Relaxed structures from a DFT study of W at the Σ9 (221)[1-10] symmetric tilt grain boundary in bcc Mo

They can include metastable forms and reference structures, such as a clean host or a free molecule. Learned potentials proposed many of the starting structures, and made any amorphous part.

A periodic cell (Mo143W), relaxed in r2SCAN with the first 21 atoms held:
144
Lattice="6.6838 6.6838 0 -6.6838 6.6838 0 0 0 25.7116" pbc="T T T"
Mo -2.228 5.874 0.525
Mo 2.228 5.874 0.525
Mo 0 12.558 0.525
Mo 0 4.36 0.55
Mo -2.228 11.044 0.55
Mo 2.228 11.044 0.55
Mo -2.228 2.847 0.97
Mo 2.228 2.847 0.97
Mo 0 9.531 0.97
Mo 0 1.44 1.784
Mo -2.228 8.124 1.784
Mo 2.228 8.124 1.784
Mo -2.228 5.255 23.908
Mo 2.228 5.255 23.908
Mo 0 11.939 23.908
Mo -4.456 6.87 24.622
Mo 0 6.87 24.622
Mo 4.456 6.87 24.622
Mo 0 1.664 24.924
Mo -2.228 8.348 24.924
Mo 2.228 8.348 24.924
Mo -4.455 6.612 2.278
Mo 0 6.612 2.278
Mo 4.456 6.612 2.278
Mo -2.228 5.048 2.838
Mo 2.228 5.048 2.838
Mo 0 11.732 2.838
Mo 2.229 10.284 3.25
Mo 0.001 3.6 3.25
Mo -2.227 10.284 3.25
Mo -4.455 8.803 3.805
Mo 0 8.803 3.805
Mo 4.457 8.803 3.805
Mo 0 0.65 4.367
Mo -2.229 7.334 4.367
Mo 2.228 7.334 4.367
Mo -4.455 5.832 4.876
Mo 0.001 5.832 4.876
Mo 4.457 5.832 4.876
Mo -2.228 4.34 5.39
Mo 2.228 4.34 5.391
Mo -0.001 11.024 5.39
Mo 0.001 2.856 5.92
Mo -2.227 9.54 5.919
Mo 2.229 9.541 5.918
Mo -4.456 8.059 6.442
Mo -0.001 8.058 6.441
Mo 4.457 8.058 6.441
Mo -2.228 6.566 6.976
Mo 2.229 6.566 6.975
Mo 0.001 13.25 6.976
Mo -4.455 5.085 7.497
Mo 0.002 5.084 7.499
Mo 4.457 5.084 7.499
Mo -2.226 3.592 8.014
Mo 2.229 3.591 8.017
Mo 0 10.276 8.014
Mo 0.002 2.116 8.536
Mo -2.228 8.8 8.536
Mo 2.228 8.802 8.529
Mo -4.455 7.302 9.079
Mo -0.001 7.302 9.076
Mo 4.458 7.302 9.076
Mo -2.228 5.824 9.591
Mo 2.228 5.823 9.59
Mo 0.001 12.508 9.591
Mo 0.001 4.345 10.155
Mo -2.227 11.029 10.155
Mo 2.229 11.03 10.152
Mo -2.225 2.863 10.64
Mo 2.228 2.862 10.648
Mo -0.003 9.547 10.64
Mo 2.23 8.126 11.031
Mo 0.003 1.434 11.054
Mo -2.227 8.118 11.054
Mo -4.455 6.498 11.759
Mo -0.001 6.508 11.755
Mo 4.459 6.508 11.755
Mo -2.228 5.024 12.071
Mo 2.229 5.038 12.073
Mo 0.003 11.708 12.071
Mo 0.003 0.792 13.382
Mo -2.233 2.309 13.405
Mo 2.227 2.31 13.402
Mo -2.231 7.476 13.382
W 2.228 7.472 13.383
Mo 0.002 8.992 13.405
Mo -0.004 3.816 13.81
Mo -2.229 10.5 13.81
Mo 2.226 10.497 13.808
Mo -2.231 5.222 14.644
Mo -0.002 11.906 14.644
Mo 2.226 5.214 14.653
Mo -4.457 6.736 15.131
Mo -0.001 6.739 15.129
Mo 4.455 6.739 15.129
Mo -0.002 1.622 15.694
Mo -2.23 8.306 15.694
Mo 2.226 8.308 15.713
Mo -2.228 3.071 16.109
Mo 2.227 3.064 16.11
Mo -0.002 9.754 16.109
Mo -4.458 4.552 16.663
Mo -0.002 4.551 16.663
Mo 4.455 4.551 16.663
Mo -2.23 6.023 17.223
Mo 2.225 6.022 17.228
Mo -0.003 12.707 17.223
Mo -4.457 7.525 17.733
Mo -0.003 7.525 17.735
Mo 4.455 7.525 17.735
Mo -0.003 2.335 18.247
Mo -2.23 9.019 18.247
Mo 2.226 9.02 18.251
Mo -2.229 3.82 18.778
Mo 2.227 3.819 18.778
Mo -0.002 10.504 18.778
Mo -4.458 5.304 19.299
Mo -0.002 5.303 19.299
Mo 4.454 5.303 19.299
Mo -0.001 0.112 19.835
Mo -2.23 6.796 19.835
Mo 2.227 6.796 19.835
Mo -4.456 8.28 20.356
Mo -0.001 8.279 20.356
Mo 4.456 8.279 20.356
Mo -0.001 3.09 20.873
Mo -2.229 9.774 20.873
Mo 2.227 9.775 20.874
Mo -2.229 4.566 21.391
Mo 2.227 4.566 21.391
Mo -0.001 11.25 21.391
Mo -4.457 6.067 21.938
Mo -0.001 6.067 21.937
Mo 4.455 6.067 21.938
Mo -0.001 0.861 22.448
Mo -2.229 7.544 22.448
Mo 2.227 7.544 22.448
Mo -2.229 2.342 23.014
Mo 2.227 2.342 23.013
Mo -0.001 9.025 23.014
Mo -0.002 3.827 23.496
Mo -2.23 10.511 23.496
Mo 2.226 10.511 23.496

A periodic cell (Mo143W), relaxed in r2SCAN with the first 21 atoms held:
144
Lattice="6.6838 6.6838 0 -6.6838 6.6838 0 0 0 25.7116" pbc="T T T"
Mo -2.228 5.874 0.525
Mo 2.228 5.874 0.525
Mo 0 12.558 0.525
Mo 0 4.36 0.55
Mo -2.228 11.044 0.55
Mo 2.228 11.044 0.55
Mo -2.228 2.847 0.97
Mo 2.228 2.847 0.97
Mo 0 9.531 0.97
Mo 0 1.44 1.784
Mo -2.228 8.124 1.784
Mo 2.228 8.124 1.784
Mo -2.228 5.255 23.908
Mo 2.228 5.255 23.908
Mo 0 11.939 23.908
Mo -4.456 6.87 24.622
Mo 0 6.87 24.622
Mo 4.456 6.87 24.622
Mo 0 1.664 24.924
Mo -2.228 8.348 24.924
Mo 2.228 8.348 24.924
Mo -4.455 6.61 2.278
Mo 0 6.61 2.278
Mo 4.456 6.61 2.278
Mo -2.228 5.045 2.838
Mo 2.228 5.046 2.838
Mo 0 11.729 2.838
Mo 0.001 3.597 3.251
Mo -2.228 10.281 3.251
Mo 2.229 10.281 3.251
Mo -4.455 8.799 3.806
Mo 0 8.799 3.807
Mo 4.457 8.799 3.807
Mo 0 0.645 4.368
Mo -2.228 7.329 4.368
Mo 2.227 7.329 4.368
Mo -4.456 5.826 4.878
Mo 0 5.826 4.878
Mo 4.456 5.826 4.878
Mo -2.228 4.333 5.392
Mo 2.228 4.333 5.392
Mo 0 11.017 5.392
Mo 0.001 2.849 5.921
Mo -2.228 9.533 5.921
Mo 2.228 9.533 5.921
Mo -4.456 8.05 6.443
Mo 0 8.05 6.443
Mo 4.456 8.05 6.443
Mo -2.228 6.557 6.979
Mo 2.228 6.557 6.978
Mo 0.001 13.241 6.979
Mo -4.455 5.075 7.501
Mo 0.001 5.075 7.501
Mo 4.457 5.075 7.501
Mo -2.227 3.581 8.017
Mo 2.228 3.581 8.018
Mo 0 10.265 8.017
Mo 0.001 2.106 8.535
Mo -2.228 8.79 8.534
Mo 2.229 8.789 8.534
Mo -4.455 7.289 9.082
Mo 0.001 7.29 9.081
Mo 4.456 7.289 9.081
Mo -2.228 5.813 9.594
Mo 2.228 5.814 9.594
Mo 0.001 12.496 9.594
Mo 0 4.333 10.159
Mo -2.226 11.017 10.159
Mo 2.229 11.016 10.157
Mo -2.228 2.849 10.641
Mo 2.228 2.848 10.643
Mo 0 9.533 10.64
Mo 0.002 1.421 11.048
Mo -2.227 8.105 11.048
Mo 2.229 8.107 11.05
Mo -4.455 6.48 11.779
Mo 0 6.489 11.77
Mo 4.457 6.489 11.77
Mo -2.23 5.013 12.076
Mo 2.23 5.016 12.072
Mo 0.005 11.697 12.076
Mo -0.001 0.812 13.379
Mo -2.229 2.321 13.406
Mo 2.227 2.319 13.405
Mo -2.226 7.496 13.379
Mo 2.228 7.497 13.38
Mo -0.001 9.005 13.406
Mo 0.001 3.832 13.818
Mo -2.233 10.516 13.818
W 2.226 10.522 13.824
Mo -2.228 5.239 14.64
Mo 2.226 5.236 14.64
Mo -0.004 11.922 14.64
Mo -4.457 6.747 15.129
Mo 0 6.75 15.134
Mo 4.454 6.75 15.133
Mo -0.002 1.632 15.694
Mo -2.228 8.316 15.694
Mo 2.227 8.317 15.692
Mo -2.23 3.081 16.105
Mo 2.227 3.079 16.105
Mo 0 9.765 16.105
Mo -4.457 4.561 16.658
Mo 0 4.562 16.662
Mo 4.454 4.562 16.662
Mo -2.23 6.033 17.223
Mo 2.226 6.032 17.223
Mo -0.003 12.717 17.223
Mo -4.457 7.535 17.732
Mo -0.001 7.535 17.733
Mo 4.454 7.535 17.733
Mo -0.002 2.343 18.246
Mo -2.229 9.027 18.246
Mo 2.226 9.027 18.247
Mo -2.229 3.828 18.776
Mo 2.227 3.827 18.776
Mo -0.001 10.511 18.776
Mo -4.458 5.31 19.297
Mo -0.002 5.31 19.297
Mo 4.454 5.31 19.297
Mo -0.001 0.119 19.833
Mo -2.229 6.803 19.833
Mo 2.227 6.802 19.833
Mo -4.456 8.285 20.355
Mo 0 8.285 20.355
Mo 4.456 8.285 20.355
Mo -0.001 3.095 20.872
Mo -2.229 9.779 20.872
Mo 2.227 9.779 20.872
Mo -2.229 4.571 21.39
Mo 2.227 4.571 21.39
Mo -0.001 11.254 21.39
Mo -4.457 6.07 21.936
Mo -0.001 6.07 21.936
Mo 4.455 6.07 21.936
Mo -0.001 0.863 22.448
Mo -2.229 7.547 22.448
Mo 2.227 7.547 22.448
Mo -2.229 2.343 23.012
Mo 2.227 2.343 23.012
Mo -0.001 9.027 23.012
Mo -0.002 3.828 23.495
Mo -2.229 10.512 23.495
Mo 2.227 10.512 23.495

A periodic cell (Mo143W), relaxed in r2SCAN with the first 21 atoms held:
144
Lattice="6.6838 6.6838 0 -6.6838 6.6838 0 0 0 25.7116" pbc="T T T"
Mo -2.228 5.874 0.525
Mo 2.228 5.874 0.525
Mo 0 12.558 0.525
Mo 0 4.36 0.55
Mo -2.228 11.044 0.55
Mo 2.228 11.044 0.55
Mo -2.228 2.847 0.97
Mo 2.228 2.847 0.97
Mo 0 9.531 0.97
Mo 0 1.44 1.784
Mo -2.228 8.124 1.784
Mo 2.228 8.124 1.784
Mo -2.228 5.255 23.908
Mo 2.228 5.255 23.908
Mo 0 11.939 23.908
Mo -4.456 6.87 24.622
Mo 0 6.87 24.622
Mo 4.456 6.87 24.622
Mo 0 1.664 24.924
Mo -2.228 8.348 24.924
Mo 2.228 8.348 24.924
Mo -4.455 6.611 2.278
Mo 0 6.611 2.278
Mo 4.456 6.611 2.278
Mo -2.228 5.047 2.838
Mo 2.228 5.047 2.838
Mo 0 11.73 2.838
Mo 0.001 3.599 3.251
Mo -2.227 10.283 3.251
Mo 2.229 10.283 3.251
Mo -4.455 8.801 3.806
Mo 0.001 8.801 3.806
Mo 4.457 8.801 3.806
Mo 0 0.647 4.368
Mo -2.228 7.331 4.368
Mo 2.228 7.331 4.368
Mo -4.455 5.829 4.878
Mo 0.001 5.828 4.878
Mo 4.457 5.829 4.877
Mo -2.228 4.336 5.391
Mo 2.228 4.336 5.391
Mo 0 11.02 5.391
Mo 0.001 2.852 5.921
Mo -2.228 9.536 5.92
Mo 2.229 9.536 5.92
Mo -4.456 8.054 6.443
Mo 0 8.054 6.442
Mo 4.456 8.054 6.443
Mo -2.227 6.562 6.978
Mo 2.228 6.562 6.978
Mo 0.001 13.246 6.978
Mo -4.454 5.08 7.5
Mo 0.001 5.079 7.5
Mo 4.457 5.08 7.5
Mo -2.227 3.586 8.017
Mo 2.228 3.586 8.017
Mo 0.001 10.27 8.014
Mo 0.001 2.11 8.536
Mo -2.228 8.795 8.535
Mo 2.229 8.795 8.535
Mo -4.454 7.296 9.082
Mo 0.001 7.296 9.079
Mo 4.456 7.296 9.082
Mo -2.227 5.819 9.593
Mo 2.228 5.819 9.593
Mo 0 12.502 9.592
Mo 0.001 4.34 10.158
Mo -2.229 11.024 10.155
Mo 2.231 11.024 10.155
Mo -2.228 2.855 10.643
Mo 2.228 2.855 10.643
Mo 0.001 9.54 10.637
Mo 0.002 1.426 11.053
Mo -2.224 8.115 11.054
Mo 2.227 8.115 11.054
Mo -4.457 6.491 11.765
Mo 0.001 6.505 11.762
Mo 4.459 6.491 11.765
Mo -2.225 5.021 12.071
Mo 2.228 5.021 12.071
Mo 0.002 11.694 12.073
Mo 0 0.799 13.38
Mo -2.225 2.317 13.404
Mo 2.223 2.317 13.404
Mo -2.241 7.481 13.381
Mo 2.241 7.481 13.381
W -0.001 8.999 13.406
Mo -0.002 3.829 13.818
Mo -2.231 10.511 13.814
Mo 2.227 10.511 13.814
Mo -2.228 5.232 14.644
Mo 2.224 5.232 14.644
Mo -0.002 11.914 14.641
Mo -4.459 6.746 15.136
Mo 4.457 6.746 15.135
Mo -0.001 6.752 15.129
Mo -0.002 1.628 15.692
Mo -2.229 8.313 15.692
Mo 2.225 8.313 15.692
Mo -2.23 3.077 16.106
Mo 2.227 3.077 16.106
Mo -0.002 9.761 16.105
Mo -4.457 4.56 16.663
Mo -0.002 4.559 16.662
Mo 4.453 4.56 16.663
Mo -2.23 6.03 17.223
Mo 2.225 6.03 17.223
Mo -0.003 12.713 17.224
Mo -4.457 7.533 17.733
Mo -0.002 7.532 17.733
Mo 4.454 7.533 17.733
Mo -0.002 2.341 18.246
Mo -2.23 9.026 18.246
Mo 2.225 9.026 18.246
Mo -2.229 3.826 18.776
Mo 2.226 3.826 18.776
Mo -0.002 10.51 18.777
Mo -4.458 5.309 19.298
Mo -0.002 5.309 19.298
Mo 4.453 5.309 19.298
Mo -0.002 0.118 19.833
Mo -2.229 6.802 19.833
Mo 2.226 6.802 19.833
Mo -4.456 8.284 20.355
Mo 0 8.284 20.356
Mo 4.455 8.284 20.355
Mo -0.001 3.094 20.872
Mo -2.23 9.778 20.872
Mo 2.227 9.778 20.872
Mo -2.229 4.57 21.39
Mo 2.227 4.57 21.39
Mo -0.001 11.254 21.39
Mo -4.457 6.069 21.936
Mo -0.001 6.069 21.936
Mo 4.455 6.069 21.937
Mo -0.001 0.863 22.448
Mo -2.229 7.547 22.448
Mo 2.227 7.547 22.448
Mo -2.229 2.343 23.012
Mo 2.227 2.343 23.012
Mo -0.001 9.027 23.012
Mo -0.002 3.828 23.496
Mo -2.229 10.512 23.496
Mo 2.226 10.512 23.496

A periodic cell (Mo143W), relaxed in r2SCAN with the first 21 atoms held:
144
Lattice="6.6838 6.6838 0 -6.6838 6.6838 0 0 0 25.7116" pbc="T T T"
Mo -2.228 5.874 0.525
Mo 2.228 5.874 0.525
Mo 0 12.558 0.525
Mo 0 4.36 0.55
Mo -2.228 11.044 0.55
Mo 2.228 11.044 0.55
Mo -2.228 2.847 0.97
Mo 2.228 2.847 0.97
Mo 0 9.531 0.97
Mo 0 1.44 1.784
Mo -2.228 8.124 1.784
Mo 2.228 8.124 1.784
Mo -2.228 5.255 23.908
Mo 2.228 5.255 23.908
Mo 0 11.939 23.908
Mo -4.456 6.87 24.622
Mo 0 6.87 24.622
Mo 4.456 6.87 24.622
Mo 0 1.664 24.924
Mo -2.228 8.348 24.924
Mo 2.228 8.348 24.924
Mo -4.455 6.611 2.279
Mo 0.001 6.611 2.278
Mo 4.456 6.611 2.278
Mo -2.228 5.046 2.838
Mo 2.228 5.047 2.838
Mo 0 11.73 2.838
Mo 0.001 3.599 3.251
Mo -2.227 10.283 3.251
Mo 2.229 10.282 3.251
Mo -4.455 8.801 3.806
Mo 0.001 8.801 3.806
Mo 4.457 8.801 3.806
Mo 0 0.647 4.368
Mo -2.228 7.331 4.368
Mo 2.228 7.331 4.368
Mo -4.455 5.828 4.877
Mo 0.001 5.828 4.877
Mo 4.457 5.828 4.877
Mo -2.228 4.336 5.392
Mo 2.228 4.336 5.391
Mo 0 11.02 5.392
Mo 0.001 2.852 5.921
Mo -2.227 9.536 5.921
Mo 2.229 9.536 5.921
Mo -4.456 8.054 6.442
Mo 0 8.054 6.443
Mo 4.456 8.054 6.443
Mo -2.227 6.561 6.977
Mo 2.229 6.561 6.978
Mo 0.001 13.245 6.977
Mo -4.454 5.079 7.5
Mo 0.001 5.079 7.5
Mo 4.458 5.079 7.5
Mo -2.227 3.585 8.017
Mo 2.229 3.585 8.015
Mo 0.002 10.269 8.017
Mo 0 2.111 8.534
Mo -2.226 8.795 8.534
Mo 2.229 8.793 8.536
Mo -4.455 7.294 9.081
Mo 0.001 7.295 9.081
Mo 4.457 7.295 9.081
Mo -2.228 5.817 9.594
Mo 2.229 5.817 9.593
Mo 0.002 12.501 9.594
Mo 0.003 4.337 10.154
Mo -2.228 11.021 10.154
Mo 2.229 11.021 10.162
Mo -2.226 2.853 10.643
Mo 2.229 2.854 10.64
Mo 0 9.537 10.643
Mo 0.006 1.424 11.051
Mo -2.23 8.108 11.051
Mo 2.23 8.111 11.052
W -4.454 6.505 11.766
Mo 0.004 6.495 11.764
Mo 4.455 6.495 11.763
Mo -2.217 5.018 12.074
Mo 2.23 5.018 12.071
Mo -0.007 11.702 12.074
Mo -0.004 0.8 13.382
Mo -2.23 2.315 13.408
Mo 2.227 2.309 13.402
Mo -2.224 7.485 13.382
Mo 2.228 7.483 13.382
Mo 0 8.999 13.408
Mo -0.003 3.825 13.817
Mo -2.23 10.509 13.817
Mo 2.226 10.517 13.805
Mo -2.231 5.232 14.644
Mo 2.225 5.228 14.641
Mo -0.002 11.915 14.644
Mo -4.457 6.746 15.133
Mo -0.001 6.744 15.133
Mo 4.454 6.744 15.133
Mo -0.002 1.627 15.696
Mo -2.23 8.311 15.696
Mo 2.226 8.311 15.694
Mo -2.23 3.075 16.106
Mo 2.226 3.075 16.108
Mo -0.001 9.759 16.106
Mo -4.458 4.557 16.662
Mo -0.002 4.557 16.662
Mo 4.454 4.557 16.662
Mo -2.23 6.028 17.224
Mo 2.225 6.028 17.224
Mo -0.003 12.712 17.224
Mo -4.458 7.53 17.733
Mo -0.001 7.53 17.733
Mo 4.454 7.53 17.733
Mo -0.003 2.339 18.247
Mo -2.23 9.023 18.247
Mo 2.225 9.023 18.247
Mo -2.23 3.823 18.776
Mo 2.226 3.823 18.776
Mo -0.001 10.507 18.776
Mo -4.458 5.306 19.298
Mo -0.002 5.306 19.298
Mo 4.454 5.306 19.298
Mo -0.002 0.116 19.834
Mo -2.229 6.799 19.834
Mo 2.227 6.799 19.834
Mo -4.456 8.282 20.356
Mo 0 8.282 20.356
Mo 4.455 8.282 20.355
Mo -0.001 3.092 20.872
Mo -2.229 9.776 20.872
Mo 2.227 9.776 20.872
Mo -2.229 4.568 21.39
Mo 2.227 4.568 21.39
Mo -0.001 11.252 21.39
Mo -4.457 6.068 21.937
Mo -0.001 6.068 21.937
Mo 4.455 6.068 21.937
Mo -0.001 0.862 22.448
Mo -2.229 7.545 22.448
Mo 2.227 7.545 22.448
Mo -2.229 2.342 23.013
Mo 2.227 2.342 23.012
Mo -0.001 9.026 23.012
Mo -0.002 3.827 23.496
Mo -2.23 10.511 23.496
Mo 2.226 10.511 23.496

A periodic cell (Mo143W), relaxed in r2SCAN with the first 21 atoms held:
144
Lattice="6.6838 6.6838 0 -6.6838 6.6838 0 0 0 25.7116" pbc="T T T"
Mo -2.228 5.874 0.525
Mo 2.228 5.874 0.525
Mo 0 12.558 0.525
Mo 0 4.36 0.55
Mo -2.228 11.044 0.55
Mo 2.228 11.044 0.55
Mo -2.228 2.847 0.97
Mo 2.228 2.847 0.97
Mo 0 9.531 0.97
Mo 0 1.44 1.784
Mo -2.228 8.124 1.784
Mo 2.228 8.124 1.784
Mo -2.228 5.255 23.908
Mo 2.228 5.255 23.908
Mo 0 11.939 23.908
Mo -4.456 6.87 24.622
Mo 0 6.87 24.622
Mo 4.456 6.87 24.622
Mo 0 1.664 24.924
Mo -2.228 8.348 24.924
Mo 2.228 8.348 24.924
Mo -4.455 6.611 2.278
Mo 0.001 6.611 2.278
Mo 4.456 6.611 2.278
Mo -2.228 5.046 2.838
Mo 2.228 5.046 2.838
Mo 0 11.73 2.838
Mo 0.001 3.598 3.251
Mo -2.227 10.282 3.251
Mo 2.229 10.282 3.251
Mo -4.455 8.8 3.806
Mo 0.001 8.8 3.806
Mo 4.457 8.8 3.806
Mo 0 0.646 4.368
Mo -2.228 7.33 4.368
Mo 2.228 7.33 4.368
Mo -4.455 5.828 4.877
Mo 0.001 5.828 4.877
Mo 4.456 5.828 4.877
Mo -2.228 4.335 5.391
Mo 2.228 4.335 5.391
Mo 0 11.019 5.391
Mo 0.001 2.851 5.92
Mo -2.227 9.535 5.92
Mo 2.228 9.535 5.92
Mo -4.456 8.053 6.442
Mo 0 8.053 6.442
Mo 4.456 8.053 6.442
Mo -2.227 6.56 6.978
Mo 2.229 6.56 6.978
Mo 0.001 13.244 6.977
Mo -4.454 5.078 7.5
Mo 0.002 5.078 7.5
Mo 4.457 5.078 7.5
Mo -2.227 3.584 8.016
Mo 2.229 3.584 8.016
Mo 0.001 10.268 8.017
Mo 0.001 2.109 8.534
Mo -2.227 8.793 8.535
Mo 2.229 8.793 8.535
Mo -4.455 7.293 9.08
Mo 0.001 7.293 9.082
Mo 4.458 7.293 9.08
Mo -2.227 5.816 9.592
Mo 2.228 5.816 9.592
Mo 0.001 12.5 9.592
Mo 0.001 4.337 10.157
Mo -2.226 11.02 10.157
Mo 2.229 11.02 10.157
Mo -2.228 2.851 10.64
Mo 2.229 2.851 10.64
Mo 0.001 9.537 10.641
Mo 0.002 1.426 11.051
Mo -2.226 8.11 11.05
Mo 2.23 8.11 11.05
Mo -4.456 6.492 11.764
Mo 0.001 6.493 11.769
Mo 4.458 6.492 11.764
Mo -2.229 5.017 12.067
Mo 2.233 5.017 12.067
Mo 0.002 11.702 12.073
Mo 0 0.803 13.381
Mo -2.228 2.318 13.402
Mo 2.225 2.318 13.402
Mo -2.23 7.485 13.381
Mo 2.231 7.484 13.381
Mo -0.001 8.997 13.408
Mo -0.003 3.834 13.813
Mo -2.231 10.511 13.811
Mo 2.225 10.511 13.812
Mo -2.231 5.232 14.641
Mo 2.226 5.232 14.641
Mo -0.003 11.915 14.642
Mo -4.459 6.748 15.132
Mo 4.457 6.747 15.132
W -0.001 6.752 15.126
Mo -0.002 1.63 15.694
Mo -2.228 8.311 15.695
Mo 2.225 8.311 15.695
Mo -2.23 3.076 16.105
Mo 2.227 3.076 16.105
Mo -0.002 9.76 16.107
Mo -4.457 4.559 16.661
Mo -0.002 4.558 16.663
Mo 4.454 4.559 16.661
Mo -2.229 6.03 17.222
Mo 2.224 6.03 17.221
Mo -0.002 12.713 17.223
Mo -4.458 7.532 17.733
Mo -0.002 7.534 17.735
Mo 4.454 7.532 17.733
Mo -0.002 2.34 18.247
Mo -2.231 9.026 18.247
Mo 2.227 9.026 18.247
Mo -2.229 3.825 18.776
Mo 2.226 3.825 18.776
Mo -0.002 10.509 18.776
Mo -4.458 5.308 19.297
Mo -0.002 5.308 19.299
Mo 4.453 5.308 19.297
Mo -0.002 0.117 19.833
Mo -2.23 6.801 19.834
Mo 2.227 6.801 19.834
Mo -4.456 8.284 20.355
Mo -0.001 8.284 20.356
Mo 4.455 8.284 20.355
Mo -0.001 3.094 20.872
Mo -2.229 9.777 20.872
Mo 2.226 9.777 20.872
Mo -2.229 4.569 21.39
Mo 2.226 4.569 21.39
Mo -0.001 11.253 21.39
Mo -4.457 6.069 21.937
Mo -0.001 6.07 21.937
Mo 4.455 6.069 21.937
Mo -0.001 0.862 22.448
Mo -2.229 7.546 22.448
Mo 2.226 7.546 22.448
Mo -2.229 2.343 23.013
Mo 2.227 2.343 23.013
Mo -0.001 9.027 23.013
Mo -0.002 3.828 23.496
Mo -2.23 10.512 23.495
Mo 2.226 10.512 23.495

A periodic cell (Mo143W), relaxed in r2SCAN with the first 21 atoms held:
144
Lattice="6.6838 6.6838 0 -6.6838 6.6838 0 0 0 25.7116" pbc="T T T"
Mo -2.228 5.874 0.525
Mo 2.228 5.874 0.525
Mo 0 12.558 0.525
Mo 0 4.36 0.55
Mo -2.228 11.044 0.55
Mo 2.228 11.044 0.55
Mo -2.228 2.847 0.97
Mo 2.228 2.847 0.97
Mo 0 9.531 0.97
Mo 0 1.44 1.784
Mo -2.228 8.124 1.784
Mo 2.228 8.124 1.784
Mo -2.228 5.255 23.908
Mo 2.228 5.255 23.908
Mo 0 11.939 23.908
Mo -4.456 6.87 24.622
Mo 0 6.87 24.622
Mo 4.456 6.87 24.622
Mo 0 1.664 24.924
Mo -2.228 8.348 24.924
Mo 2.228 8.348 24.924
Mo -4.455 6.611 2.278
Mo 0 6.611 2.278
Mo 4.456 6.612 2.278
Mo -2.228 5.047 2.838
Mo 2.228 5.047 2.838
Mo 0 11.731 2.838
Mo 0.001 3.599 3.251
Mo -2.228 10.283 3.251
Mo 2.229 10.283 3.251
Mo -4.455 8.801 3.806
Mo 0.001 8.801 3.806
Mo 4.457 8.801 3.806
Mo 0 0.648 4.368
Mo -2.228 7.331 4.368
Mo 2.228 7.331 4.368
Mo -4.455 5.829 4.877
Mo 0.001 5.829 4.877
Mo 4.456 5.829 4.877
Mo -2.228 4.337 5.391
Mo 2.228 4.337 5.391
Mo 0 11.021 5.39
Mo 0.001 2.853 5.921
Mo -2.227 9.537 5.92
Mo 2.229 9.537 5.92
Mo -4.456 8.055 6.443
Mo 0 8.054 6.441
Mo 4.456 8.055 6.443
Mo -2.227 6.563 6.977
Mo 2.229 6.563 6.977
Mo 0.001 13.246 6.977
Mo -4.453 5.081 7.499
Mo 0.002 5.079 7.498
Mo 4.457 5.081 7.499
Mo -2.227 3.587 8.016
Mo 2.228 3.587 8.017
Mo 0.001 10.271 8.014
Mo 0.001 2.111 8.536
Mo -2.227 8.796 8.536
Mo 2.229 8.796 8.535
Mo -4.455 7.297 9.08
Mo 0.001 7.296 9.078
Mo 4.457 7.297 9.079
Mo -2.227 5.819 9.592
Mo 2.228 5.819 9.592
Mo 0.001 12.502 9.593
Mo 0.001 4.341 10.155
Mo -2.228 11.023 10.153
Mo 2.23 11.023 10.153
Mo -2.227 2.857 10.644
Mo 2.228 2.857 10.644
W 0.001 9.538 10.641
Mo 0.002 1.432 11.054
Mo -2.229 8.112 11.055
Mo 2.232 8.111 11.055
Mo -4.455 6.498 11.76
Mo 0.001 6.5 11.759
Mo 4.457 6.498 11.759
Mo -2.226 5.023 12.073
Mo 2.23 5.023 12.073
Mo 0.002 11.718 12.075
Mo 0 0.8 13.385
Mo -2.229 2.314 13.404
Mo 2.227 2.313 13.405
Mo -2.23 7.479 13.386
Mo 2.23 7.479 13.386
Mo -0.001 8.996 13.39
Mo -0.003 3.826 13.813
Mo -2.233 10.51 13.818
Mo 2.228 10.509 13.818
Mo -2.23 5.227 14.645
Mo 2.225 5.227 14.645
Mo -0.003 11.908 14.647
Mo -4.458 6.744 15.132
Mo -0.001 6.744 15.133
Mo 4.455 6.744 15.133
Mo -0.002 1.626 15.697
Mo -2.228 8.311 15.695
Mo 2.224 8.311 15.695
Mo -2.229 3.073 16.107
Mo 2.226 3.073 16.107
Mo -0.001 9.757 16.11
Mo -4.458 4.556 16.663
Mo -0.002 4.556 16.663
Mo 4.454 4.556 16.663
Mo -2.231 6.027 17.224
Mo 2.226 6.027 17.224
Mo -0.002 12.711 17.225
Mo -4.457 7.53 17.734
Mo -0.002 7.529 17.734
Mo 4.454 7.53 17.734
Mo -0.002 2.339 18.248
Mo -2.231 9.023 18.247
Mo 2.226 9.023 18.247
Mo -2.229 3.823 18.777
Mo 2.226 3.823 18.777
Mo -0.002 10.507 18.777
Mo -4.458 5.306 19.299
Mo -0.002 5.306 19.299
Mo 4.454 5.306 19.299
Mo -0.001 0.115 19.834
Mo -2.229 6.799 19.834
Mo 2.227 6.799 19.834
Mo -4.456 8.282 20.356
Mo -0.001 8.282 20.356
Mo 4.455 8.282 20.356
Mo -0.001 3.092 20.873
Mo -2.229 9.776 20.873
Mo 2.227 9.776 20.873
Mo -2.229 4.568 21.391
Mo 2.227 4.568 21.391
Mo -0.001 11.252 21.391
Mo -4.457 6.068 21.937
Mo -0.001 6.068 21.937
Mo 4.455 6.068 21.937
Mo -0.001 0.862 22.448
Mo -2.229 7.546 22.448
Mo 2.226 7.546 22.448
Mo -2.229 2.342 23.013
Mo 2.227 2.342 23.013
Mo -0.001 9.026 23.013
Mo -0.002 3.827 23.496
Mo -2.23 10.511 23.496
Mo 2.227 10.511 23.496
